Relaxed structures from a DFT study of an O vacancy near the interface of amorphous Al2O3 on amorphous InGaZnO4

They can include metastable forms and reference structures, such as a clean host or a free molecule. Learned potentials proposed many of the starting structures, and made any amorphous part.

A periodic cell (Al52Ga20In20O157Zn20), relaxed in HSE06:
269
Lattice="11 0 0 0 11 0 0 0 25.6374" pbc="T T T"
O 0.096 9.936 0.191
O 7.447 9.307 0.291
Zn 6.842 0.146 0.537
In 2.712 4.142 0.53
Zn 3.519 0.64 0.635
Ga 8.001 3.643 0.571
O 8.866 5.247 1.133
In 10.824 6.066 1.068
In 3.155 7.695 1.123
O 1.119 7.783 1.111
In 9.301 9.009 1.113
O 6.166 3.109 1.188
O 3.84 5.719 1.334
Ga 5.59 6.539 1.527
O 3.094 2.322 1.608
Zn 0.014 2.885 1.569
O 3.231 9.841 1.571
O 0.417 0.906 1.741
O 9.113 2.626 1.701
Zn 1.347 9.968 1.762
O 5.723 0.235 2.219
O 0.922 4.5 2.169
Ga 5.926 2.01 2.562
O 9.675 7.464 2.586
O 8.84 10.477 2.623
O 4.526 7.752 2.899
Zn 8.486 5.785 2.988
Ga 10.386 0.301 3.149
O 6.432 5.849 3.079
Ga 2.956 2.051 3.409
In 4.394 9.932 3.367
O 0.457 9.735 3.516
Zn 8.893 2.816 3.601
O 1.284 6.766 3.662
O 7.219 1.923 3.875
O 4.723 2.662 3.85
Ga 1.456 4.906 3.917
Ga 10.891 7.946 3.919
Zn 5.152 4.656 4.014
O 2.993 0.362 4.07
Zn 3.125 7.1 4.22
O 1.751 3.026 4.341
O 9.297 4.537 4.303
In 7.57 10.877 4.359
O 3.338 5.172 4.511
O 6.096 9.467 4.465
O 10.159 1.447 4.564
In 6.176 7.444 4.563
O 3.16 8.825 5.049
Zn 1.738 10.142 4.977
O 8.009 6.956 5.274
Ga 5.797 2.361 5.519
Zn 0.182 2.929 5.624
O 6.283 4.16 5.561
O 10.77 8.062 5.72
O 0.928 4.897 5.807
O 8.903 10.101 5.756
In 8.356 5.011 6.05
O 6.723 0.906 6.093
O 5.065 6.814 6.194
In 2.85 3.994 6.291
O 4.184 2.282 6.537
Zn 0.409 6.505 6.704
O 0.987 10.713 6.712
In 9.919 0.544 6.78
In 8.874 8.235 6.77
In 3.911 8.315 6.959
Zn 2.788 0.907 7.076
O 9.774 2.638 7.083
O 1.529 2.534 7.152
O 4.235 10.381 7.328
Zn 5.68 5.367 7.44
O 9.579 6.224 7.453
O 1.867 7.663 7.594
In 6.485 10.818 7.8
O 7.479 4.472 7.858
O 7.124 8.806 7.878
Ga 0.918 9.258 7.871
O 4.004 4.466 7.958
O 8.511 0.44 8.404
In 8.094 2.577 8.55
Ga 4.411 2.711 8.522
O 10.222 8.912 8.496
O 6.083 1.918 8.667
In 0.285 3.059 8.772
O 3.348 1.174 9.082
Zn 8.652 5.524 9.065
O 4.246 8.329 9.073
Ga 3.924 10.221 9.208
O 5.92 6.097 9.327
O 2.011 9.751 9.341
O 10.984 1.064 9.375
Zn 2.291 7.597 9.598
O 9.499 3.809 9.665
In 6.324 8.127 9.671
O 5.696 10.427 9.878
Zn 1.677 0.531 10.042
O 1.66 3.928 10.025
Ga 10.019 7.951 10.096
O 8.363 7.08 10.236
In 9.421 0.224 10.417
O 4.504 3.426 10.372
Ga 4.708 5.28 10.407
O 0.512 6.966 10.421
Zn 6.047 1.361 10.577
O 7.978 1.717 10.678
O 3.217 6.403 10.788
Ga 2.85 3.032 11.182
O 9.756 9.384 11.286
In 1.2 5.354 11.627
O 2.149 1.414 11.651
In 9.172 3.04 11.719
O 3.392 9.343 11.851
Zn 7.518 6.352 11.981
Ga 4.22 7.508 12.001
O 5.904 8.459 11.977
O 5.425 5.923 12.07
O 5.209 1.223 12.275
O 10.963 3.704 12.297
O 8.086 4.616 12.447
Zn 5.017 10.323 12.354
O 10.1 1.025 12.483
O 2.818 4.232 12.545
Ga 0.898 1.247 12.967
Ga 9.789 8.935 13.089
O 8.287 7.788 13.236
Ga 2.272 9.107 13.317
O 0.521 8.281 13.432
Zn 4.34 4.871 13.451
O 3.233 7.352 13.518
Ga 5.943 2.014 13.714
O 0.57 5.628 13.653
O 7.804 2.19 13.778
Ga 6.67 8.448 13.8
O 1.49 10.747 13.867
O 5.868 3.815 14.034
Al 0.045 4.011 14.095
Al 7.722 4.083 14.085
O 6.232 10.197 14.084
O 0.839 2.426 14.327
O 9.48 9.984 14.559
Al 0.614 6.993 14.665
In 9.282 1.083 14.784
O 9.402 3.843 14.849
O 7.424 5.597 15.054
O 3.059 9.231 15.104
O 5.699 7.611 15.231
O 4.095 5.691 15.345
Al 3.604 7.506 15.328
O 5.31 1.452 15.394
O 10.161 7.258 15.611
Al 1.888 10.44 15.617
Al 6.159 10.927 15.692
O 3.032 3.384 15.795
Al 5.79 5.7 15.841
O 1.942 6.77 15.753
O 0.647 4.252 16.017
Al 9.779 9 16.039
Al 1.352 2.505 16.062
Al 2.42 5.037 16.065
Al 8.601 6.503 16.065
O 7.806 0.307 16.224
O 2.192 0.989 16.292
O 8.138 8.269 16.332
O 10.464 1.875 16.448
Al 4.559 2.764 16.406
O 0.414 9.681 16.353
Al 9.763 3.571 16.667
O 5.702 4.11 16.787
O 5.486 9.748 16.801
Al 6.471 8.22 16.934
O 8.032 2.817 17.229
O 8.898 5.149 17.195
O 3.917 7.655 17.284
O 6.632 6.394 17.364
Al 7.246 4.333 17.623
O 2.676 10.159 17.689
Al 7.864 1.162 17.77
O 2.472 5.197 17.833
Al 4.132 9.303 17.835
O 4.231 1.931 17.91
O 1.484 2.575 18.034
Al 2.577 1.044 18.125
Al 0.93 9.58 18.063
Al 2.674 6.865 18.312
O 10.283 3.51 18.487
O 1.314 7.939 18.526
O 10.136 9.091 18.54
O 6.44 0.555 18.626
Al 10.848 1.792 18.664
Al 1.133 4.293 18.655
O 6.703 8.495 18.705
O 0.823 0.2 18.821
O 9.284 0.821 18.753
O 0.092 5.728 18.922
Al 7.166 6.782 19.149
Al 9.424 5.034 19.236
O 7.43 4.738 19.331
O 8.906 6.82 19.327
Al 10.654 7.431 19.27
Al 5.057 1.526 19.447
O 4.496 9.34 19.616
Al 9.43 10.299 19.637
Al 6.327 9.968 19.768
O 3.263 0.893 19.867
O 3.394 6.74 19.924
O 1.92 4.217 20.319
O 5.875 6.38 20.307
O 0.441 1.919 20.443
O 5.873 2.824 20.443
O 7.938 10.17 20.484
Al 0.953 0.185 20.705
Al 4.783 7.761 20.714
O 5.493 0.352 20.831
Al 6.099 4.63 20.782
O 2.052 9.726 20.855
Al 3.719 10.496 20.917
O 9.74 4.662 20.957
O 0.061 7.472 20.987
O 10.408 10.369 21.049
Al 2.909 5.495 21.073
O 6.139 8.764 21.423
Al 1.321 2.994 21.465
Al 6.515 1.635 21.808
O 4.338 4.659 21.756
Al 0.019 5.764 21.817
Al 1.604 8.154 21.773
O 1.774 6.301 22.142
O 3.598 8.12 22.051
Al 7.519 9.604 22.106
O 8.153 2.311 22.196
O 7.128 4.911 22.245
Al 8.78 4.171 22.377
O 0.974 0.446 22.504
O 2.685 2.418 22.509
O 0.558 4.039 22.615
O 3.809 10.878 22.736
Al 10.533 10.238 22.829
O 8.976 9.053 22.95
O 6.868 0.046 22.952
Al 4.104 3.36 22.953
O 5.531 2.35 23.102
O 9.764 5.952 23.069
O 0.663 8.852 23.25
Al 2.427 0.816 23.301
Al 9.206 7.448 23.729
Al 4.06 7.927 23.711
Al 5.279 10.824 23.732
Al 8.722 1.782 23.824
Al 6.564 5.643 23.785
O 9.364 3.493 24.008
O 9.955 0.515 24.079
O 5.126 6.6 24.06
O 7.562 7.069 24.229
Al 0.089 3.889 24.276
O 5.256 9.141 24.344
O 4.08 3.521 24.714
O 6.802 4.276 24.828
O 2.666 8.074 24.759
O 2.073 0.496 24.96
Al 5.797 2.689 24.98
Al 0.856 8.432 24.994
O 5.138 0.844 25.181
O 7.553 1.781 25.151
O 0.993 5.082 25.222
O 10.146 7.644 25.218
Al 6.415 8.042 25.174
O 0.457 2.517 25.305
Al 0.335 0.733 25.416

A periodic cell (Al104Ga40In40O315Zn40, charge +2), relaxed in HSE06:
539
Lattice="11 11 0 -11 11 0 0 0 25.6374" pbc="T T T"
O -3.422 9.423 0.203
O 0.202 9.904 0.189
O 0.237 20.908 0.243
Ga -2.682 3.691 0.283
O 7.439 9.293 0.323
Ga -2.608 14.718 0.297
In 2.527 3.928 0.469
In 2.615 14.944 0.463
O -5.295 7.166 0.637
Zn 6.729 11.087 0.631
Zn -4.096 11.155 0.675
Zn -7.489 11.515 0.683
Zn 3.556 11.54 0.661
O -2.077 5.29 1.073
O 3.886 5.488 1.092
In -0.122 6.09 1.094
In -7.415 7.513 1.055
In 3.336 7.528 1.148
O 1.267 7.706 1.095
In -1.612 9.024 1.069
O -1.936 16.282 1.071
Ga 5.695 16.298 1.097
In 0.015 17.109 1.148
O 1.406 18.707 1.111
In -1.627 20.025 1.062
O -5.247 14.066 1.159
O 5.845 14.236 1.226
Ga -5.373 15.942 1.151
O 3.84 16.392 1.262
O -1.901 2.658 1.62
O -7.673 9.79 1.589
O 3.288 9.759 1.563
O -7.947 13.215 1.631
O 3.044 13.208 1.618
O -1.888 13.629 1.608
Zn 0.032 13.842 1.616
O 0.39 0.945 1.744
Zn -0.005 2.872 1.655
O 0.395 11.888 1.714
Zn -9.551 9.63 1.831
Zn 1.411 9.839 1.788
O 0.949 4.486 2.147
O 5.608 11.277 2.218
O 0.955 15.43 2.163
O -5.214 11.206 2.315
O -1.323 7.472 2.521
O -2.21 10.525 2.477
O 8.813 10.486 2.53
O -1.344 18.489 2.52
Ga -5.205 13.002 2.607
Ga 5.802 13.055 2.574
O -4.627 16.538 2.763
O -4.62 5.551 2.878
Zn -2.513 16.765 2.907
Zn -2.561 5.753 2.96
O 4.41 7.679 2.964
O -6.694 7.678 3.06
Ga -0.653 11.262 3.095
Ga 10.376 11.261 3.107
In 4.305 9.893 3.416
Ga -8.159 13.002 3.434
Ga 2.859 13.005 3.424
Zn -2.161 2.788 3.533
O 0.409 9.707 3.481
In -6.736 9.837 3.478
Zn -2.137 13.823 3.519
O 0.412 20.685 3.494
O 1.189 6.728 3.681
O 1.087 17.672 3.651
O 7.174 12.908 3.779
O -3.813 12.982 3.785
Ga 1.377 4.875 3.949
Ga -0.182 7.933 3.912
O -6.39 13.642 3.882
O 4.616 13.617 3.902
Ga 1.382 15.834 3.946
Ga -0.234 18.922 3.942
Zn 5.03 15.626 4.015
Zn -5.936 15.667 4.048
O -8.097 11.328 4.12
O 2.887 11.311 4.059
In -3.607 10.856 4.157
O -1.714 15.525 4.242
Zn 2.896 18.081 4.25
O 1.622 2.999 4.327
O -1.693 4.483 4.266
Zn 3.015 7.082 4.293
In -4.977 7.298 4.287
In 6.076 7.371 4.334
O 6.08 9.414 4.344
In 7.511 10.873 4.287
O -4.972 9.353 4.427
O 1.647 13.971 4.357
O -0.913 1.395 4.524
O 3.254 5.14 4.525
O -0.884 12.435 4.479
O 3.235 16.146 4.554
O -3.093 6.859 4.993
Zn -9.391 10.14 5.026
Zn 1.645 10.13 5.018
O -3.084 17.89 5.047
O -8.017 8.796 5.114
O 3.067 8.82 5.078
O -2.221 10.053 5.508
Ga -5.31 13.369 5.529
O 6.216 15.126 5.524
O -4.783 15.155 5.522
Zn 0.099 2.913 5.638
Ga 5.693 13.345 5.551
O -0.351 8.076 5.701
O 8.807 10.069 5.698
Zn 0.141 13.942 5.679
O -0.332 19.056 5.726
O 0.873 4.908 5.854
O -4.425 11.85 5.935
O 0.87 15.885 5.853
In -2.741 4.973 5.962
O 6.63 11.868 6.023
In -2.715 15.982 5.97
O -5.923 6.795 6.121
O 5.027 6.82 6.088
In 2.775 4.01 6.361
In 2.79 15.019 6.37
In -2.325 8.2 6.541
In -1.208 11.528 6.495
O -6.878 13.295 6.574
O 4.114 13.292 6.586
Zn 0.308 6.539 6.711
O -10.113 10.708 6.745
O 0.854 10.717 6.709
In 9.834 11.505 6.734
Zn 0.323 17.505 6.724
In -2.248 19.201 6.702
In -7.105 8.263 6.923
In 3.897 8.318 6.947
O -1.281 13.596 7.015
O -1.273 2.595 7.07
Zn -8.268 11.904 7.101
Zn 2.719 11.92 7.144
O 1.475 2.522 7.161
O 1.483 13.532 7.199
O -6.826 10.359 7.286
O 4.163 10.396 7.317
Zn -5.353 5.389 7.418
O -1.583 6.298 7.354
Zn -5.361 16.396 7.399
O -1.56 17.226 7.372
O 1.758 7.711 7.601
O 1.801 18.639 7.593
In -4.62 10.789 7.666
O -3.559 4.452 7.802
O -3.921 8.789 7.787
O 7.045 8.782 7.825
In 6.454 10.817 7.773
O -3.578 15.432 7.79
Ga 0.841 9.316 7.94
Ga 0.861 20.239 7.895
O 3.991 4.476 7.969
O 3.994 15.484 7.989
O -2.557 11.412 8.14
O 8.479 11.421 8.388
In -2.919 13.543 8.493
In 8.078 13.577 8.546
Ga -6.588 13.705 8.55
O -0.841 19.874 8.483
O -4.92 12.876 8.646
O 6.07 12.906 8.646
Ga 4.395 13.717 8.553
O -0.844 9.067 8.667
In 0.254 3.041 8.8
In 0.248 14.018 8.833
Zn -2.434 5.555 9.007
O -6.779 8.305 9.024
O 4.212 8.327 9.044
Zn -2.432 16.487 9.025
O -7.657 12.145 9.085
O 3.327 12.177 9.135
Ga -7.102 10.193 9.177
Ga 3.898 10.228 9.205
O -5.07 6.099 9.311
O 5.904 6.106 9.279
O -9.015 9.737 9.339
O 1.99 9.773 9.368
O -0.027 1.072 9.451
O -0.024 12.082 9.539
O -1.534 3.846 9.635
Zn 2.27 7.596 9.583
In -4.689 8.136 9.632
O -1.576 14.76 9.63
Zn 2.271 18.577 9.577
In 6.307 8.129 9.67
O -5.286 10.364 9.776
O 5.691 10.41 9.836
O 1.656 3.914 10.024
In -1.624 10.91 9.972
O 1.681 14.918 10.005
Zn -9.324 11.51 10.075
Ga -1.016 18.925 10.087
O -2.665 7.091 10.23
Ga -0.993 7.925 10.179
Zn 1.668 11.506 10.176
O -2.665 18.044 10.218
Ga 4.702 5.289 10.381
O 0.501 6.935 10.405
In 9.401 11.207 10.431
O -6.5 14.434 10.36
O 4.525 14.43 10.379
Ga 4.713 16.291 10.409
O 0.49 17.951 10.406
Zn -4.863 12.216 10.55
Zn 6.049 12.336 10.563
O -2.913 12.468 10.59
O 7.982 12.721 10.667
O 3.216 6.418 10.78
O 3.226 17.429 10.782
Ga 2.857 3.03 11.185
Ga 2.863 14.034 11.185
O -1.236 9.392 11.338
O -1.259 20.362 11.284
In 1.209 5.347 11.629
In 1.221 16.36 11.597
In -1.834 3.057 11.714
O -8.834 12.412 11.669
O 2.164 12.444 11.736
In -1.835 13.824 11.726
O -7.606 9.364 11.86
O 3.391 9.358 11.863
O 5.445 5.925 12.035
Zn -3.489 6.367 11.99
Ga -6.767 7.524 12.005
Ga 4.223 7.516 11.994
O -5.095 8.483 11.985
O 5.9 8.472 11.959
Zn -3.446 17.259 11.968
O -5.566 5.939 12.063
O -5.732 12.221 12.245
O -0.076 14.718 12.177
O -0.039 3.708 12.298
O 5.238 12.216 12.272
Zn -6.007 10.336 12.436
Zn 5.015 10.325 12.393
O -2.874 15.51 12.418
O -0.902 1.031 12.522
O 2.833 4.24 12.538
O -2.902 4.635 12.458
O 2.848 15.274 12.508
O -0.856 12.14 12.843
Ga 0.905 1.254 12.976
Ga -1.199 8.966 13.145
Ga 0.967 12.309 13.113
Ga -1.202 19.894 13.085
O -2.703 18.741 13.215
O -2.698 7.792 13.25
Ga -8.726 9.105 13.324
Ga 2.296 9.124 13.348
Zn 4.353 4.894 13.442
O 0.538 19.247 13.425
O 3.269 7.353 13.528
O 0.552 8.302 13.451
Zn 4.349 15.89 13.468
O 3.254 18.365 13.53
O 0.598 5.636 13.659
Ga -5.058 13.044 13.707
Ga 5.964 13.029 13.705
O 0.618 16.582 13.678
Ga 6.686 8.422 13.772
Ga -4.311 8.461 13.802
O -3.206 13.197 13.82
O 7.825 13.207 13.778
O -9.522 10.742 13.875
O 1.559 10.778 13.93
Al -0.009 14.989 13.923
O -5.123 14.847 14.04
O 5.879 14.826 14.035
Al 0.064 4.021 14.096
Al -3.262 4.096 14.095
O -4.761 10.207 14.097
O 6.26 10.175 14.079
Al -3.239 15.062 14.085
O 0.872 2.444 14.33
O 1.007 13.63 14.365
O -1.501 9.946 14.649
O 9.5 9.956 14.551
Al 0.654 7.003 14.675
Al 0.651 17.964 14.667
In -1.699 12.062 14.825
In 9.309 12.073 14.76
O -1.574 3.86 14.859
O -1.525 14.871 14.865
O -3.55 5.604 15.078
O -7.925 9.247 15.112
O 3.122 9.234 15.122
O -3.528 16.573 15.067
O 5.743 7.595 15.232
Al -7.369 7.526 15.341
Al 3.649 7.505 15.337
O -5.265 7.634 15.25
O 4.126 5.691 15.361
O -5.693 12.461 15.386
O 5.34 12.451 15.386
O 4.131 16.717 15.362
O -0.785 7.25 15.643
Al -9.105 10.449 15.618
O -0.807 18.238 15.599
Al 1.965 10.451 15.661
Al -4.823 10.95 15.695
Al 6.191 10.921 15.677
O 3.057 3.388 15.818
O 1.983 6.779 15.768
Al -5.173 16.668 15.834
O 1.972 17.772 15.771
Al -5.18 5.73 15.865
O 3.075 14.418 15.857
O 0.676 4.26 16.037
Al -1.183 19.979 16.021
Al 1.385 2.513 16.066
Al 2.454 5.045 16.085
Al -2.352 6.508 16.063
Al -1.158 8.983 16.122
Al 1.395 13.545 16.124
Al 2.483 16.066 16.138
Al -2.355 17.483 16.078
O -3.188 11.324 16.249
O 7.836 11.315 16.211
O -8.787 11.989 16.307
O 2.242 12.015 16.316
O 8.187 8.248 16.367
O -2.814 8.252 16.382
O 0.498 9.668 16.375
O -0.473 12.885 16.445
Al -6.419 13.761 16.423
Al 4.61 13.777 16.404
O 0.703 15.274 16.406
O 0.441 20.669 16.375
O -0.504 1.88 16.456
Al -1.202 3.581 16.666
Al -1.16 14.582 16.699
O 5.541 9.746 16.808
O -5.47 9.775 16.824
O -5.266 15.094 16.802
O 5.743 15.124 16.787
Al 6.505 8.2 16.931
Al -4.488 8.239 16.952
O -2.07 5.162 17.212
O 8.063 13.828 17.243
O -2.074 16.145 17.235
O -7.043 7.69 17.299
O 3.967 7.664 17.312
O -2.925 13.822 17.254
O -4.362 6.411 17.398
O -4.348 17.377 17.38
Al -3.723 4.348 17.626
Al -3.728 15.326 17.646
O -8.288 10.176 17.726
O 2.749 10.179 17.713
Al -3.1 12.172 17.793
Al 7.904 12.166 17.756
O 2.518 5.207 17.859
Al -6.822 9.334 17.851
Al 4.2 9.308 17.859
O -6.737 12.934 17.939
O 4.306 12.942 17.913
O 2.592 16.232 17.902
O 1.525 2.583 18.052
Al 1.001 9.582 18.076
Al -8.389 12.048 18.142
Al 2.651 12.062 18.14
O 1.535 13.535 18.116
Al 0.978 20.577 18.085
Al 2.733 6.872 18.339
Al 2.752 17.897 18.357
O -0.677 3.528 18.488
O -0.825 9.082 18.502
O -0.707 14.487 18.547
Al 1.12 15.324 18.499
Al -0.12 1.807 18.639
O 1.381 7.955 18.582
O 6.489 11.539 18.636
O 1.377 18.947 18.583
O -0.802 20.09 18.58
Al 1.171 4.301 18.663
O -4.257 8.521 18.733
O 6.706 8.478 18.721
O -4.523 11.589 18.675
Al -0.103 12.783 18.707
O -10.162 11.209 18.831
O -1.668 11.805 18.753
O 9.318 11.841 18.75
O 0.139 5.744 18.926
O 0.868 11.166 18.876
O 0.101 16.751 18.896
Al -1.54 5.058 19.205
Al -3.788 6.807 19.156
Al -1.546 16.044 19.222
Al -3.802 17.776 19.159
O -3.536 4.765 19.335
O -2.048 6.844 19.327
Al -0.301 7.44 19.269
O -2.071 17.833 19.346
Al -0.314 18.437 19.285
Al 5.131 12.525 19.439
O -3.567 15.745 19.367
Al -5.923 12.534 19.487
O -6.453 9.369 19.635
Al -1.518 10.282 19.629
Al 9.514 10.328 19.631
O 4.561 9.361 19.665
Al -4.628 10 19.791
Al 6.393 9.976 19.76
O -7.694 11.886 19.906
O 3.375 11.906 19.872
O 3.466 6.756 19.958
O 3.491 17.751 19.96
O 1.842 15.257 20.308
O 0.465 1.939 20.439
O 1.948 4.239 20.358
O -5.027 6.415 20.378
O 5.96 6.41 20.404
O 8.008 10.174 20.444
O 6.014 13.82 20.399
O -3.006 10.193 20.498
O 0.439 12.864 20.493
O -5.118 13.864 20.513
Al -6.149 7.782 20.744
Al 0.961 11.144 20.744
Al -10.025 11.218 20.708
Al 4.862 7.79 20.752
O -8.967 9.752 20.847
Al 6.162 15.645 20.767
Al -4.843 15.664 20.846
O -1.242 4.713 20.933
O 2.122 9.725 20.91
Al -7.277 10.45 20.946
Al 3.769 10.525 20.927
O -5.441 11.385 20.889
O 5.613 11.365 20.89
O 0.094 7.482 20.999
O -1.274 15.714 20.958
Al 2.956 16.45 21.019
O 0.09 18.463 21.017
Al 2.952 5.517 21.098
O -0.557 10.295 21.068
O -0.572 21.419 21.091
Al 1.301 14.007 21.432
Al 1.318 3.008 21.477
O -4.815 8.824 21.461
O 6.237 8.802 21.495
O 4.379 15.518 21.605
Al 6.675 12.713 21.701
O 4.39 4.726 21.837
Al 0.028 5.783 21.791
Al 1.645 8.139 21.79
Al -4.441 12.678 21.809
Al 0.091 16.738 21.774
Al 1.652 19.159 21.758
O -7.392 8.281 21.996
O 3.687 8.076 22.11
Al -3.41 9.631 22.117
Al 7.647 9.679 22.078
O 1.848 17.278 22.122
O 1.784 6.279 22.164
O -2.798 13.385 22.236
O 8.282 13.394 22.201
O -3.842 4.82 22.306
Al -2.129 4.209 22.393
Al -2.146 15.227 22.416
O -3.86 15.916 22.426
O -9.99 11.48 22.526
O 2.658 13.425 22.488
O -8.301 13.467 22.526
O 0.433 3.973 22.62
O 0.96 11.401 22.555
O 0.45 14.965 22.609
O 3.832 10.948 22.72
O -7.145 10.927 22.75
Al -0.43 10.198 22.862
Al 4.14 14.295 22.866
Al -6.859 14.369 22.946
Al -0.38 21.276 22.868
O -1.969 9.052 22.977
O 9.071 9.117 22.983
O -3.998 11.118 23.01
O 7.168 11.209 22.975
O 5.544 13.179 23.047
O -1.24 5.924 23.07
O -5.419 13.366 23.147
O -1.132 16.918 23.097
O 0.738 8.815 23.274
Al 2.421 11.829 23.302
Al -8.531 11.85 23.311
O 0.723 19.837 23.272
O -6.001 6.431 23.573
Al -6.871 7.901 23.614
Al 5.396 11.205 23.568
Al -4.465 5.725 23.703
Al -1.76 7.437 23.74
Al -5.653 10.785 23.696
Al -1.543 18.498 23.684
Al 4.171 8.211 23.754
Al 8.613 12.638 23.802
Al -2.362 12.691 23.826
Al -4.326 16.821 23.884
O 5.425 9.454 24.136
O -1.063 11.514 24.14
O -3.234 18.189 24.128
O -1.695 3.527 24.191
O -3.446 7.117 24.17
O -5.633 9.096 24.223
O 9.987 11.538 24.169
O -1.703 14.541 24.18
Al 0.081 3.897 24.306
Al 0.102 14.922 24.297
O 5.37 6.989 24.407
O 4.102 14.469 24.625
O -6.909 14.483 24.714
O 2.82 8.17 24.828
Al 6.619 8.343 24.762
O 2.826 19.068 24.753
Al 0.973 8.407 25.011
O -8.878 11.52 24.964
O 2.117 11.519 24.967
Al -5.327 13.493 25.01
Al 1.047 19.412 25.02
O -4.351 4.558 25.081
Al 5.732 13.708 25.084
O 0.984 5.122 25.182
O -0.789 7.641 25.209
Al -4.449 8.183 25.17
O -5.824 11.727 25.209
O 5.178 11.899 25.211
O -3.522 12.964 25.17
O 7.482 12.97 25.155
O 1.035 16.091 25.201
O -0.699 18.66 25.234
O 0.593 2.571 25.349
O 0.514 13.539 25.305
O -4.261 15.701 25.256
Al 0.384 11.729 25.443
Al 0.413 0.737 25.506
